Relaxed structures: amorphous SiO2/HfO2 with an oxide layer of 50% Ag and 50% W

Each slab has the added oxide between SiO2 below and HfO2 above. Learned potentials melted, quenched and relaxed it. DFT then relaxed only its middle, for up to 12 steps.

A slab (Ag4Hf24O110Si24W4), relaxed in r2SCAN:
166
Lattice="10.5 0 0 0 10.5 0 0 0 30" pbc="T T F"
O 1.223 1.496 5.489
O 0.797 4.043 5.482
O 8.543 4.627 5.458
O 10.306 6.548 5.48
O 5.775 4.204 5.719
O 3.434 2.932 5.773
O 0.224 9.252 5.818
Si 10.056 5 5.962
Si 1.808 2.898 6.098
Si 1.114 0.074 6.27
Si 7.151 4.893 6.282
O 6.842 6.506 6.314
O 2.092 7.518 6.31
O 2.669 10.062 6.324
Si 0.482 7.724 6.362
O 4.549 8.046 6.62
Si 4.738 3.371 6.676
Si 3.081 8.616 6.958
Si 5.918 7.465 7.251
O 5.706 2.26 7.446
O 0.391 0.531 7.638
O 10.038 4.964 7.593
O 1.788 3.089 7.735
O 7.397 4.171 7.729
O 6.677 8.809 7.733
O 8.363 1.619 7.823
O 4.088 4.281 7.872
O 0.072 7.45 7.938
Si 7.131 2.637 8.213
Si 9.507 0.617 8.446
O 5.611 6.534 8.543
O 2.691 8.867 8.523
Si 2.647 4.184 8.608
O 1.87 5.605 8.597
Si 0.286 5.98 8.618
O 8.942 9.605 8.551
Si 7.537 9.067 9.078
O 7.735 7.53 9.691
O 6.933 2.536 9.812
O 9.859 1.21 9.892
Si 2.908 9.586 9.935
O 4.417 10.099 9.9
Si 6.263 6.879 9.99
O 2.87 3.748 10.134
O 10.298 5.867 10.168
O 6.987 10.005 10.239
O 2.04 0.391 10.45
O 6.164 5.468 10.756
O 5.563 8.031 10.881
O 9.827 3.499 11.145
Si 5.532 9.845 11.059
O 2.689 8.494 11.157
Si 9.665 1.899 11.313
Si 6.771 2.019 11.347
Si 10.352 4.968 11.52
O 5.689 0.905 11.654
Si 2.748 3.936 11.729
O 8.225 1.589 11.946
Si 1.876 1.001 11.959
O 1.395 4.803 12.08
Si 5.708 4.76 12.118
O 6.282 3.293 12.213
O 0.322 1.313 12.282
O 2.66 2.4 12.276
O 4.079 4.717 12.318
Si 3.23 8.982 12.604
O 4.764 9.442 12.571
O 9.337 5.611 12.66
O 2.359 10.317 13
Ag 6.5 7.91 13.149
O 6.592 5.608 13.26
O 3.133 7.746 13.701
Si 8.167 5.332 13.767
O 7.442 9.625 14.124
O 8.223 3.825 14.29
O 10.269 9.692 14.383
O 8.277 6.359 15.07
W 8.751 10.047 15.189
Ag 1.435 0.182 15.316
O 6 2.027 15.548
W 3.506 7.432 15.495
O 3.288 1.226 15.637
O 8.708 1.27 15.767
O 5.296 7.131 15.856
Hf 7.801 3.074 16.039
O 2.417 6.193 16.054
O 2.945 8.927 16.138
Ag 10.39 6.422 16.41
W 4.741 1.319 16.575
O 6.359 4.589 16.61
O 8.708 8.955 16.622
Hf 7.046 6.438 16.67
O 5.489 10.166 16.836
O 9.28 4.081 16.872
O 4.481 2.823 17.645
O 7.095 7.842 18.248
Ag 2.002 9.266 18.209
O 0.069 7.841 18.3
O 0.082 0.109 18.431
O 7.459 2.786 18.383
O 4.09 8.033 18.438
O 7.558 5.425 18.547
O 3.998 0.477 18.573
O 0.551 5.341 18.555
O 4.006 5.264 18.596
Hf 5.79 4.077 18.691
Hf 5.613 9.242 18.746
Hf 9.14 9.219 18.7
O 7.402 10.443 18.726
Hf 2.228 4.265 18.831
O 0.728 2.844 18.863
Hf 9.372 4.013 18.858
Hf 0.331 1.22 20.024
Hf 7.467 1.402 20.037
O 3.084 2.781 19.971
Hf 0.393 6.797 20.035
Hf 3.907 6.801 20.044
O 5.584 2.425 20.094
Hf 7.378 6.7 20.142
W 3.969 1.264 20.202
O 9.172 2.485 20.229
O 2.141 7.729 20.27
O 9.043 7.872 20.275
O 5.698 7.85 20.402
O 5.514 0.001 20.548
O 2.176 5.209 20.542
O 5.805 5.204 20.486
O 9.231 5.289 20.522
O 9.19 0.001 20.561
O 2.286 0.346 20.554
O 0.437 1.17 22.207
O 3.944 1.167 22.202
O 7.449 1.167 22.202
O 0.447 6.422 22.216
O 3.953 6.422 22.207
O 7.448 6.42 22.211
O 0.445 3.896 22.405
O 3.948 3.893 22.393
O 7.447 3.892 22.402
O 0.443 9.142 22.408
O 3.943 9.142 22.401
O 7.447 9.139 22.403
Hf 2.198 5.012 22.691
Hf 5.698 5.011 22.69
Hf 9.195 5.012 22.697
Hf 2.193 10.259 22.69
Hf 5.696 10.255 22.684
Hf 9.193 10.259 22.691
Hf 0.443 2.424 23.791
Hf 3.946 2.424 23.784
Hf 7.444 2.419 23.788
Hf 0.445 7.675 23.801
Hf 3.946 7.673 23.794
Hf 7.445 7.672 23.797
O 2.193 1.132 24.158
O 5.696 1.128 24.153
O 9.191 1.129 24.164
O 2.199 3.572 24.213
O 5.692 3.57 24.214
O 9.193 3.571 24.221
O 2.204 6.38 24.166
O 5.696 6.377 24.167
O 9.194 6.379 24.173
O 2.195 8.823 24.221
O 5.695 8.821 24.217
O 9.193 8.823 24.225

A slab (Ag4Hf24O110Si24W4), relaxed in r2SCAN:
166
Lattice="10.5 0 0 0 10.5 0 0 0 30" pbc="T T F"
O 5.078 5.465 5.405
O 4.267 8.167 5.351
O 4.216 2.88 5.48
O 3.462 0.288 5.594
O 9.48 2.924 5.792
O 6.843 3.628 5.844
O 1.594 2.156 5.874
Si 5.203 6.975 6.03
O 1.657 8.867 5.99
Si 5.261 3.991 6.105
O 6.788 7.422 6.133
Si 3.259 9.254 6.102
O 10.28 0.239 6.227
Si 3.172 1.799 6.151
O 8.656 5.58 6.314
Si 0.085 1.847 6.423
Si 8.335 3.964 6.418
O 9.494 8.159 6.363
Si 0.212 9.227 6.714
Si 8.275 7.118 6.795
O 4.516 6.729 7.47
O 4.916 3.97 7.717
O 3.715 9.208 7.672
O 3.427 1.845 7.762
O 0.013 2.103 8.024
O 8.313 3.641 7.999
O 0.502 9.185 8.332
O 8.092 7.309 8.415
Si 3.869 7.798 8.47
Si 4.4 2.756 8.69
Si 9.313 2.744 8.892
O 2.362 7.375 8.898
O 5.733 1.923 9.085
Si 1.12 8.276 9.526
O 4.835 7.789 9.738
O 8.316 1.786 9.773
O 10.252 3.731 9.773
Si 8.757 7.049 9.899
O 3.47 3.09 9.951
O 10.351 7.364 9.963
Si 6.802 2.156 10.314
O 8.547 5.496 10.266
O 1.625 9.191 10.805
O 6.91 3.675 10.916
O 7.993 7.808 11.142
Si 4.408 7.347 11.232
O 3.198 0.81 11.285
Si 2.826 2.388 11.278
Si 0.271 3.692 11.283
O 3.344 6.133 11.257
O 1.192 2.365 11.408
Si 8.104 4.58 11.524
O 6.261 1.335 11.589
O 1.143 4.941 11.8
Si 2.746 9.831 11.83
O 3.945 8.75 11.865
O 5.683 6.809 12.003
O 9.345 3.645 12.11
Si 2.693 5.09 12.335
O 3.293 3.535 12.353
Si 7.205 7.094 12.392
O 7.777 5.609 12.715
Si 6.105 1.314 13.208
O 2.515 9.998 13.446
O 6.95 10.493 13.612
O 4.573 1.075 13.693
O 2.894 5.651 13.8
O 7.198 7.925 13.758
O 6.679 2.602 13.986
Ag 9.776 2.418 14.114
Si 6.535 9.206 14.481
Si 3.755 10.391 14.479
O 9.972 0.19 14.617
O 4.916 9.172 14.65
Ag 3.989 4.259 14.964
Ag 2.946 7.283 15.149
O 1.279 2.835 15.215
O 7.975 4.349 15.688
O 3.253 0.262 15.93
W 7.076 2.885 15.937
O 9.983 8.352 15.941
O 7.37 9.312 15.882
O 8.125 1.424 15.951
W 9.166 9.968 15.967
O 5.182 3.062 16.185
O 1.212 5.367 16.412
W 1.254 3.607 16.777
O 2.307 8.381 16.85
Ag 7.249 6.193 17.143
Hf 0.659 7.254 17.19
O 10.226 3.108 17.569
O 4.862 6.802 17.614
O 9.755 10.484 17.56
O 2.766 3.182 17.692
O 6.953 2.95 17.827
O 9.491 6.277 17.751
Hf 3.231 10.01 17.823
O 4.664 0.884 18.291
Hf 4.823 2.806 18.257
O 1.91 0.435 18.813
O 2.305 5.801 18.863
O 0.4 8.177 18.98
W 4.025 6.538 19.128
O 7.896 1.058 19.253
Hf 8.881 2.972 19.27
O 4.707 4.718 19.305
O 7.765 4.88 19.268
O 3.335 8.314 19.269
O 8.226 8.297 19.381
Hf 9.38 10.091 19.603
Hf 9.303 6.408 19.718
O 10.273 4.437 19.917
O 10.219 1.613 20.002
O 5.557 2.72 20.26
O 5.483 6.752 20.382
O 5.601 9.858 20.499
Hf 6.566 1.046 20.737
Hf 1.549 1.101 20.694
Hf 6.437 4.668 20.683
Hf 1.539 4.917 20.716
Hf 1.652 8.31 20.696
Hf 6.771 8.319 20.785
O 2.342 3.017 21.049
O 0.354 6.633 21.009
O 0.29 9.847 20.964
O 7.913 3.066 21.148
O 2.901 6.499 21.191
O 7.885 6.449 21.257
O 2.755 10.015 21.273
O 8.063 10.013 21.27
O 6.8 8.248 22.85
O 1.55 8.252 22.85
O 1.55 1.253 22.851
O 6.8 1.25 22.851
O 1.55 4.751 22.852
O 6.798 4.753 22.852
O 9.328 8.25 23.048
O 4.079 8.253 23.049
O 9.33 1.249 23.05
O 4.078 1.253 23.052
O 9.328 4.747 23.052
O 4.078 4.755 23.051
Hf 2.967 3.003 23.335
Hf 8.217 2.998 23.337
Hf 2.967 6.504 23.336
Hf 8.217 6.499 23.335
Hf 2.967 10.002 23.335
Hf 8.218 10.001 23.335
Hf 0.306 1.248 24.438
Hf 5.553 1.251 24.438
Hf 0.304 4.747 24.438
Hf 5.552 4.752 24.439
Hf 0.303 8.248 24.437
Hf 5.555 8.251 24.437
O 1.601 3 24.808
O 6.848 3 24.807
O 1.601 6.502 24.809
O 6.852 6.503 24.81
O 1.601 10 24.808
O 6.85 10.003 24.807
O 4.407 3.004 24.864
O 9.66 2.997 24.863
O 4.41 6.505 24.862
O 9.661 6.499 24.86
O 4.409 10.001 24.862
O 9.66 9.998 24.862

A slab (Ag4Hf24O110Si24W4), relaxed in r2SCAN:
166
Lattice="10.5 0 0 0 10.5 0 0 0 30" pbc="T T F"
O 6.141 0.869 5.352
O 5.346 5.989 5.53
O 4.824 8.987 5.473
O 8.602 1.873 5.639
O 6.362 3.542 5.578
O 3.577 0.885 5.972
Si 7.016 2.098 5.979
Si 4.957 0.007 6.08
O 0.947 1.643 6.113
O 10.083 3.88 6.102
Si 5.143 7.518 6.14
O 1.465 5.712 6.206
O 9.335 6.486 6.163
Si 9.977 2.309 6.447
Si 5.979 4.816 6.508
O 6.708 7.78 6.62
Si 10.425 5.354 6.658
Si 2.174 0.802 6.793
O 1.809 9.721 6.764
Si 7.979 6.825 7.038
O 3.753 7.246 7.003
O 7.331 5.355 7.227
Si 2.366 6.455 7.357
O 6.782 2.084 7.591
O 5.356 10.391 7.677
O 5.014 4.557 7.789
O 1.222 7.476 7.902
O 9.706 1.882 7.994
Si 1.21 9.049 8.112
O 10.347 5.186 8.273
Si 6.513 0.741 8.448
O 2.41 1.189 8.389
O 8.545 7.534 8.358
O 10.334 9.829 8.387
O 2.702 5.34 8.484
O 7.905 10.429 8.467
Si 9.359 0.531 8.828
Si 4.13 4.897 9.105
O 2.223 9.29 9.357
Si 2.527 0.317 9.773
O 6.209 1.229 9.944
Si 0.114 5.267 9.862
Si 8.371 7.076 9.936
O 4.542 6.223 9.958
O 4.062 3.62 10.062
O 9.118 5.698 10.338
O 9.415 0.976 10.384
O 0.662 3.835 10.417
O 6.904 6.719 10.508
O 3.911 0.363 10.552
O 1.019 6.391 10.665
O 8.997 8.376 10.688
O 1.45 0.758 10.869
Si 5.262 0.919 11.202
Si 5.505 6.372 11.255
Si 0.015 0.902 11.571
Si 4.213 3.635 11.688
Si 1.051 3.604 11.997
O 5.002 2.266 12.072
O 5.143 4.957 12.061
O 5.928 10.253 12.084
O 2.682 3.544 12.254
Si 0.95 6.452 12.323
O 5.405 7.622 12.304
Si 9.297 8.668 12.253
O 10.075 10.093 12.447
O 0.224 2.262 12.453
O 0.514 4.925 12.767
O 10.216 7.453 12.82
Si 6.237 8.902 12.896
O 2.34 6.87 12.966
O 7.843 8.659 12.986
Ag 2.43 8.882 13.534
O 2.334 0.279 14.367
O 5.718 9.171 14.414
Ag 9.37 6.412 15.315
Ag 2.922 6.632 15.264
O 4.395 1.7 15.629
O 0.661 5.081 15.559
W 2.753 1.109 15.849
O 1.087 8.181 15.811
O 7.569 7.576 15.966
O 1.59 2.53 16.086
W 6.082 8.491 16.122
O 4.77 7.389 16.438
W 1.125 4.144 16.99
O 2.668 0.047 17.266
O 6.165 9.8 17.328
Ag 4.859 2.755 17.405
O 2.503 5.255 17.41
W 0.367 8.393 17.397
O 9.915 9.905 17.511
O 9.969 4.264 17.687
O 9.85 7.009 17.797
O 1.593 3.377 18.83
O 1.544 8.521 18.778
O 4.574 3.848 19.201
O 4.428 1.138 19.272
O 7.852 1.243 19.263
O 7.75 3.993 19.277
O 7.725 6.477 19.337
O 4.43 9.129 19.278
O 7.874 9.226 19.328
O 0.906 0.805 19.409
Hf 9.421 5.275 19.405
O 4.455 6.346 19.391
Hf 9.467 0.015 19.522
Hf 2.782 10.334 19.523
Hf 6.137 10.298 19.546
Hf 2.792 5.062 19.573
O 0.931 5.955 19.576
Hf 6.138 5.144 19.797
O 9.835 3.647 20.632
Hf 1.016 2.441 20.688
O 9.897 8.896 20.694
Hf 4.458 2.48 20.836
Hf 7.932 2.581 20.778
Hf 0.981 7.585 20.826
Hf 4.396 7.795 20.822
Hf 7.931 7.84 20.813
O 2.58 8.921 21.007
O 2.713 3.659 21.058
O 6.15 8.931 21.076
O 2.742 1.122 21.213
O 6.171 1.142 21.223
O 9.607 1.192 21.244
O 6.15 3.691 21.205
O 9.578 6.427 21.236
O 2.736 6.389 21.276
O 6.172 6.441 21.337
O 0.928 2.306 22.935
O 4.422 2.309 22.933
O 7.93 2.306 22.932
O 0.927 7.555 22.93
O 4.422 7.558 22.93
O 7.929 7.556 22.927
O 0.932 5.028 23.126
O 4.429 5.032 23.125
O 7.932 5.03 23.119
O 0.931 10.279 23.125
O 4.43 10.283 23.124
O 7.931 10.281 23.126
Hf 2.679 0.9 23.417
Hf 6.181 0.898 23.416
Hf 9.682 0.897 23.417
Hf 2.68 6.149 23.416
Hf 6.182 6.148 23.411
Hf 9.682 6.147 23.413
Hf 0.931 3.562 24.519
Hf 4.43 3.565 24.516
Hf 7.932 3.564 24.512
Hf 0.93 8.811 24.515
Hf 4.429 8.814 24.514
Hf 7.931 8.81 24.513
O 2.679 2.273 24.889
O 6.179 2.273 24.884
O 9.681 2.27 24.888
O 2.683 4.715 24.946
O 6.183 4.713 24.94
O 9.679 4.713 24.942
O 2.678 7.522 24.885
O 6.18 7.522 24.879
O 9.68 7.519 24.882
O 2.681 9.964 24.944
O 6.18 9.962 24.942
O 9.681 9.96 24.944

A slab (Ag4Hf24O110Si24W4), relaxed in r2SCAN:
166
Lattice="10.5 0 0 0 10.5 0 0 0 30" pbc="T T F"
O 1.266 4.502 5.437
O 0.423 7.21 5.545
O 9.204 5.132 5.614
O 2.024 1.841 5.763
O 6.231 4.824 5.802
O 1.295 9.807 5.83
O 7.524 7.031 5.871
Si 0.225 5.643 6.002
O 9.134 9.117 5.985
O 6.347 9.361 5.952
O 3.734 3.728 6.146
Si 7.704 5.474 6.208
Si 2.143 3.384 6.266
Si 0.193 8.676 6.27
Si 7.675 8.526 6.432
O 3.873 10.435 6.354
Si 2.305 0.413 6.496
Si 4.957 4.532 6.83
Si 5.14 9.681 7.027
O 4.251 5.845 7.469
O 0.579 5.734 7.595
O 1.551 3.405 7.808
O 7.866 5.01 7.757
O 4.654 8.32 7.766
O 0.396 8.59 7.862
O 5.615 3.677 8.047
O 2.048 0.667 8.079
O 7.579 8.41 8.058
O 5.914 10.472 8.229
O 7.849 2.363 8.496
Si 7.139 3.821 8.576
Si 4.088 7.032 8.556
Si 1.022 4.642 8.72
O 2.556 7.418 8.906
Si 7.001 9.549 9.052
O 10.345 1.456 9.192
Si 1.189 8.236 9.21
O 8.373 10.419 9.18
Si 1.244 0.685 9.481
Si 8.751 1.417 9.456
O 10.241 4.628 9.745
O 2.243 4.92 9.787
O 4.922 6.657 9.88
O 1.289 9.638 10.007
O 7.091 4.28 10.127
O 0.167 7.304 10.065
O 6.6 8.983 10.458
O 1.829 1.491 10.76
Si 10.224 5.932 10.768
O 8.399 1.768 10.996
O 8.718 6.052 11.33
Si 2.275 5.015 11.431
Si 7.507 4.967 11.503
Si 4.911 6.617 11.485
Ag 8.248 8.545 11.795
O 0.855 5.67 11.904
O 3.563 5.827 11.923
O 2.342 3.575 12.118
O 6.208 5.775 12.075
Si 1.495 2.211 12.166
O 4.852 8.021 12.235
Si 8.799 2.399 12.409
O 10.419 2.478 12.472
O 8.07 3.855 12.546
O 6.66 9.826 13.24
O 4.111 10.359 13.195
O 2.106 1.407 13.438
Si 5.158 9.12 13.369
O 8.214 1.487 13.619
O 9.749 7.986 13.58
Si 7.054 0.545 14.241
W 3.723 1.3 14.399
O 5.671 1.293 14.634
O 3.844 3.052 14.586
Ag 5.606 6.267 14.655
O 1.817 6.806 14.672
O 5.081 8.412 14.805
W 0.378 8.025 14.9
O 1.488 9.416 14.856
O 7.363 5.229 15.514
O 7.644 10.442 15.623
O 9.73 3.737 15.865
O 3.199 0.626 15.964
O 9.992 9.378 16.195
Ag 4.868 3.956 16.303
O 1.525 4.547 16.332
O 3.874 6.111 16.514
W 2.062 6.22 16.489
O 0.242 7.012 16.516
O 7.133 2.724 16.65
W 8.207 4.18 16.626
Ag 5.111 9.49 16.671
Si 8.471 9.625 16.721
O 0.605 1.286 16.854
Hf 1.494 10.01 16.924
O 7.815 8.2 17.065
O 2.653 8.194 17.283
Hf 0.527 3.038 17.495
O 8.472 0.122 18.06
O 8.537 5.377 18.118
O 9.004 2.961 18.278
O 2.441 3.235 18.258
O 2.577 0.422 18.437
O 5.482 0.597 18.477
O 5.5 3.115 18.509
O 5.652 5.83 18.471
O 2.153 5.99 18.483
Hf 7.214 1.895 18.656
Hf 3.967 7.119 18.659
Hf 7.397 7.09 18.677
O 0.503 9.325 18.811
Hf 3.841 2.013 18.936
O 5.77 8.289 18.909
O 0.412 3.443 19.604
O 8.476 8.218 19.849
Hf 9.238 9.964 19.906
Hf 9.146 4.447 20.012
Hf 5.613 4.524 20.042
Hf 2.053 4.608 19.99
O 3.594 8.662 19.975
Hf 1.987 9.92 20.026
Hf 5.405 9.857 20.056
O 7.364 3.268 20.177
O 7.337 0.472 20.376
O 3.804 3.401 20.395
O 3.897 5.942 20.42
O 0.271 5.715 20.545
O 7.365 5.826 20.477
O 0.345 0.572 20.602
O 3.846 0.67 20.56
O 2.091 4.677 22.153
O 5.595 4.668 22.156
O 9.091 4.672 22.153
O 2.086 9.923 22.153
O 5.593 9.919 22.158
O 9.083 9.922 22.156
O 2.089 7.199 22.339
O 5.588 7.193 22.346
O 9.086 7.197 22.343
O 2.091 1.947 22.355
O 5.592 1.944 22.361
O 9.089 1.947 22.357
Hf 0.338 0.833 22.642
Hf 3.839 0.833 22.649
Hf 7.34 0.83 22.65
Hf 0.338 6.082 22.631
Hf 3.837 6.08 22.637
Hf 7.338 6.078 22.637
Hf 2.092 3.419 23.739
Hf 5.593 3.415 23.743
Hf 9.093 3.418 23.741
Hf 2.088 8.663 23.732
Hf 5.59 8.66 23.737
Hf 9.088 8.661 23.735
O 0.34 4.707 24.104
O 3.839 4.706 24.109
O 7.343 4.705 24.111
O 7.337 9.949 24.116
O 0.334 9.952 24.107
O 3.834 9.951 24.111
O 0.342 2.267 24.17
O 3.841 2.267 24.175
O 7.343 2.265 24.178
O 0.339 7.511 24.159
O 3.836 7.511 24.163
O 7.338 7.509 24.163

A slab (Ag4Hf24O110Si24W4), relaxed in r2SCAN:
166
Lattice="10.5 0 0 0 10.5 0 0 0 30" pbc="T T F"
O 4.432 2.27 5.342
O 1.666 3.479 5.459
O 6.175 0.134 5.627
O 9.395 3.806 5.686
O 7.003 2.709 5.76
O 8.606 9.774 6.011
Si 5.783 1.675 6.069
Si 3.135 2.977 6.075
O 7.207 5.324 6.302
O 6.801 7.912 6.284
O 0.163 8.031 6.334
Si 0.353 3.848 6.41
Si 7.929 3.869 6.413
Si 7.053 9.508 6.454
O 0.58 0.2 6.567
O 3.737 4.37 6.64
O 2.503 6.864 6.787
Si 10.016 9.482 6.75
O 0.433 5.36 7.027
O 2.725 1.775 7.08
Si 6.63 6.561 7.189
Si 0.928 6.899 7.24
Si 3.577 5.791 7.386
O 5.041 6.431 7.478
Si 1.262 1.297 7.57
O 0.365 2.667 7.557
O 5.627 1.62 7.704
O 8.175 3.65 7.999
O 6.676 9.743 8.026
O 9.646 9.429 8.319
O 7.392 6.573 8.634
Si 6.426 0.661 8.761
O 2.892 5.455 8.817
O 0.65 7.372 8.795
O 1.536 0.612 8.999
O 7.923 1.244 9.024
Si 8.249 2.781 9.338
Si 10.091 8.436 9.511
O 4.412 3.468 9.652
O 6.973 3.421 10.116
Si 3.276 4.552 10.081
Si 8.004 6.441 10.114
O 5.646 0.994 10.156
O 8.786 7.847 10.294
O 9.505 2.914 10.365
O 9.226 5.4 10.393
Si 1.423 10.496 10.514
O 1.999 3.674 10.593
O 0.277 9.375 10.607
Si 4.966 2.367 10.739
O 6.787 5.877 11.089
O 2.748 9.795 11.089
O 3.794 5.483 11.291
O 1.068 1.29 11.45
O 3.639 1.784 11.446
Si 9.449 4.163 11.425
Si 6.776 4.276 11.495
Si 2.186 2.422 11.621
O 5.528 3.359 11.998
O 8.115 4.043 12.367
O 0.126 4.351 12.472
O 3.473 7.787 12.49
Si 3.573 6.228 12.71
Si 2.988 9.341 12.668
O 2.191 2.987 13.151
O 2.194 5.664 13.374
O 4.146 10.207 13.391
Si 1.331 4.325 13.535
O 1.608 9.454 13.515
O 4.819 5.894 13.716
O 6.662 1.743 14.017
Ag 4.559 2.752 14.335
Ag 2.478 0.824 14.721
O 0.881 4.028 15.043
Ag 4.717 8.876 14.994
Si 4.807 5.664 15.343
Ag 0.796 8.918 15.377
W 7.088 1.286 15.637
O 3.851 4.438 15.713
O 6.391 5.48 15.816
O 8.822 0.909 15.986
O 9.111 5.945 16.04
O 4.377 7.015 16.148
O 6.629 10.078 16.051
O 3.973 0.487 16.497
O 1.846 6.167 16.502
W 1.585 4.348 16.765
O 6.378 2.362 16.867
W 7.745 5.873 17.033
O 10.06 8.783 17.201
O 2.48 2.836 17.289
O 7.248 7.747 17.291
Hf 8.335 9.721 17.271
O 2.755 8.8 17.531
O 0.128 4.254 17.637
Hf 3.2 6.809 17.821
O 7.727 4.258 17.877
W 3.645 10.27 18.042
O 8.08 0.931 18.637
O 2.629 4.907 18.573
O 5.255 9.393 18.622
O 2.215 0.846 18.682
O 8.585 6.441 18.903
O 5.056 6.571 18.897
O 4.833 1.343 18.962
Hf 6.753 2.691 18.975
O 5.062 3.814 19.089
O 1.506 7.063 19.074
Hf 10.214 7.857 19.097
Hf 3.317 2.868 19.198
O 8.381 9.014 19.193
Hf 6.581 7.926 19.38
O 0.075 9.492 20.164
O 3.309 9.65 20.248
O 7.162 4.069 20.435
O 0 4.326 20.429
Hf 8.57 0.181 20.486
Hf 4.953 5.333 20.546
Hf 1.649 5.521 20.498
Hf 5.077 0.102 20.605
Hf 1.57 0.263 20.567
Hf 8.783 5.213 20.579
O 3.184 4.145 20.805
O 6.661 9.395 20.826
O 6.824 1.485 20.863
O 10.251 1.347 20.967
O 3.226 1.595 20.999
O 3.389 6.649 21.023
O 6.715 6.657 20.958
O 10.211 6.843 20.97
O 1.547 0.341 22.632
O 5.048 0.345 22.632
O 8.555 0.341 22.633
O 1.546 5.591 22.633
O 5.045 5.594 22.631
O 8.555 5.592 22.633
O 1.547 2.869 22.828
O 5.043 2.872 22.825
O 8.544 2.869 22.83
O 1.543 8.119 22.832
O 5.043 8.121 22.828
O 8.54 8.118 22.831
Hf 3.294 1.758 23.115
Hf 6.793 1.759 23.117
Hf 10.295 1.756 23.116
Hf 3.292 7.008 23.117
Hf 6.791 7.008 23.119
Hf 10.292 7.006 23.119
Hf 1.546 4.343 24.217
Hf 5.044 4.343 24.216
Hf 8.547 4.343 24.217
Hf 1.544 9.593 24.218
Hf 5.044 9.594 24.217
Hf 8.544 9.592 24.217
O 3.294 0.388 24.588
O 6.796 0.388 24.587
O 10.296 0.386 24.59
O 3.296 3.197 24.642
O 6.792 3.198 24.641
O 10.296 3.197 24.64
O 3.294 5.639 24.59
O 6.795 5.637 24.587
O 10.296 5.637 24.592
O 3.294 8.448 24.643
O 6.79 8.447 24.645
O 10.291 8.446 24.642
